Relaxed structures from a DFT study of Ir on Al's site in Al2O3 (R-3c)

They can include metastable forms and reference structures, such as a clean host or a free molecule. Learned potentials proposed many of the starting structures, and made any amorphous part.

A periodic cell (Al75IrO114), relaxed in r2SCAN:
190
Lattice="4.7594 10.9914 -4.332 7.1392 -9.6175 -4.332 -11.8986 -1.3739 -4.332" pbc="T T T"
O -0.733 -1.487 -11.909
O 1.649 0.112 -11.917
O -0.922 1.375 -11.915
Al -0.001 -0.001 -11.076
Al 0.001 -2.749 -10.587
Al -2.38 1.375 -10.588
Al 2.379 1.374 -10.6
O -4.028 -1.262 -9.75
O 0.727 -1.263 -9.752
O 3.301 0 -9.755
O 0.728 1.262 -9.755
O 5.489 1.262 -9.752
O 3.108 2.859 -9.755
O 0.921 4.123 -9.752
O -1.65 -5.381 -9.743
O -3.837 -4.117 -9.742
O 0.921 -4.123 -9.744
O -1.65 -2.858 -9.746
O 3.106 -2.86 -9.75
O 5.488 -1.263 -9.749
O -1.459 -0.001 -9.749
O -4.028 1.263 -9.746
O -1.651 2.861 -9.75
O -3.836 4.121 -9.746
O -1.652 5.385 -9.744
Al -4.764 -5.489 -8.899
Al 0 -5.496 -8.903
Al -2.38 -1.375 -8.906
Al 2.379 -1.374 -8.92
Al 7.139 -1.374 -8.906
Al -4.755 2.748 -8.902
Al 0 2.748 -8.92
Al 4.759 2.747 -8.92
Al -2.38 6.869 -8.903
Al -4.758 -8.238 -8.418
Al -2.38 -4.123 -8.421
Al 2.376 -4.124 -8.424
Al -4.755 0.003 -8.418
Al -0.007 0 -8.429
Al 4.762 -0.006 -8.429
Al 9.519 0 -8.421
Al -2.38 4.125 -8.424
Al 2.383 4.127 -8.429
Al -4.766 8.241 -8.418
O -0.923 -9.62 -7.585
O -3.107 -8.355 -7.585
O -5.492 -6.758 -7.574
O -0.728 -6.76 -7.583
O -3.302 -5.492 -7.577
O 1.457 -5.496 -7.58
O -5.49 -4.236 -7.578
O -0.73 -4.235 -7.581
O 4.023 -4.231 -7.58
O -3.103 -2.638 -7.579
O 1.643 -2.641 -7.584
O 6.408 -2.634 -7.582
O -5.65 -1.39 -7.582
O -0.922 -1.373 -7.582
O 3.837 -1.386 -7.595
O 8.595 -1.368 -7.579
O -3.107 -0.112 -7.582
O 1.65 -0.118 -7.602
O 6.408 -0.112 -7.582
O -5.474 1.493 -7.576
O -0.739 1.491 -7.596
O 4.035 1.488 -7.602
O 8.791 1.486 -7.581
O 6.224 2.743 -7.584
O -3.296 2.752 -7.58
O 1.452 2.751 -7.602
O -5.487 4.012 -7.58
O -0.729 4.019 -7.584
O 4.04 4.015 -7.595
O 8.79 4.01 -7.58
O -7.866 5.607 -7.578
O -3.109 5.607 -7.58
O 1.651 5.606 -7.582
O -5.681 6.866 -7.574
O -0.924 6.871 -7.581
O -3.111 8.132 -7.583
Al 2.379 1.374 -6.802
Al -7.14 -6.87 -6.739
Al -2.381 -6.869 -6.744
Al 2.379 -6.869 -6.739
Al -4.751 -2.755 -6.738
Al -0.01 -2.751 -6.739
Al 4.761 -2.748 -6.74
Al 9.52 -2.737 -6.738
Al -7.123 1.396 -6.726
Al -2.381 1.372 -6.74
Al 7.146 1.367 -6.739
Al -4.76 5.495 -6.739
Al 0.001 5.505 -6.739
Al 4.758 5.497 -6.74
Al -2.379 9.617 -6.744
Al 2.379 -9.616 -6.255
Al -4.762 -5.497 -6.255
Al 0 -5.497 -6.256
Al 4.752 -5.49 -6.255
Al -2.383 -1.376 -6.256
Al 2.369 -1.41 -6.279
Al 7.141 -1.376 -6.256
Al -4.752 2.751 -6.255
Al -0.026 2.774 -6.279
Al 4.795 2.756 -6.279
Al -2.381 6.87 -6.256
Al 2.379 6.873 -6.256
Al 7.137 6.861 -6.255
Al -7.125 -1.371 -6.24
Al -9.53 2.759 -6.24
O 3.175 0.051 -5.495
O 0.836 1.346 -5.495
O 3.127 2.724 -5.495
O 3.109 -8.133 -5.412
O 0.923 -6.871 -5.418
O 5.674 -6.868 -5.414
O -1.651 -5.607 -5.417
O 3.106 -5.609 -5.414
O 7.857 -5.595 -5.392
O -8.789 -4.017 -5.414
O -4.031 -4.013 -5.414
O 0.727 -4.014 -5.414
O 5.485 -4.01 -5.412
O -6.215 -2.751 -5.411
O -1.46 -2.751 -5.418
O 3.299 -2.759 -5.418
O -8.79 -1.489 -5.42
O -4.027 -1.489 -5.41
O 0.728 -1.49 -5.417
O 5.497 -1.494 -5.414
O -6.395 0.114 -5.392
O -1.663 0.107 -5.414
O -8.594 1.376 -5.42
O -3.837 1.376 -5.412
O 5.685 1.375 -5.417
O -6.406 2.641 -5.414
O -1.659 2.643 -5.418
O -4.031 4.235 -5.414
O 0.725 4.236 -5.417
O 5.498 4.237 -5.418
O -1.46 5.498 -5.414
O 3.303 5.507 -5.414
O 0.726 6.761 -5.418
O 5.489 6.756 -5.412
O 3.104 8.353 -5.41
O 0.919 9.618 -5.414
Al 4.758 -8.244 -4.571
Al -2.381 -4.122 -4.574
Al 2.377 -4.127 -4.57
Al -9.519 0 -4.59
Al -4.752 0 -4.567
Al -0.025 -0.023 -4.559
Al 4.791 -0.01 -4.559
Al -2.383 4.126 -4.57
Al 2.372 4.154 -4.559
Al 4.755 8.236 -4.567
Ir 2.379 1.374 -4.172
Al 2.382 -6.871 -4.092
Al -0.001 -2.754 -4.086
Al 4.757 -2.751 -4.091
Al -4.761 -2.748 -4.089
Al -7.135 1.369 -4.086
Al -2.382 1.377 -4.091
Al -0.006 5.499 -4.086
Al 4.763 5.496 -4.091
O 4.033 -1.263 -3.252
O -0.731 1.26 -3.252
O 3.836 4.124 -3.252
O 1.651 -5.392 -3.248
O -0.924 -4.124 -3.25
O 3.838 -4.125 -3.248
O -3.114 -2.864 -3.247
O 1.65 -2.877 -3.244
O -5.486 -1.265 -3.245
O -0.759 -1.283 -3.25
O 1.387 -0.111 -3.206
O -3.304 0.002 -3.246
O -5.487 1.265 -3.242
O 4.161 1.257 -3.206
O -3.112 2.86 -3.248
O 1.589 2.975 -3.206
O -0.937 4.131 -3.244
O 1.648 5.42 -3.25
Al -2.391 -1.379 -2.406
Al 2.39 -1.4 -2.394
Al -0.028 2.751 -2.394
Al -0.005 -0.015 -1.908
O 0.916 -1.389 -1.06
O -1.655 -0.112 -1.079
O 0.725 1.487 -1.088
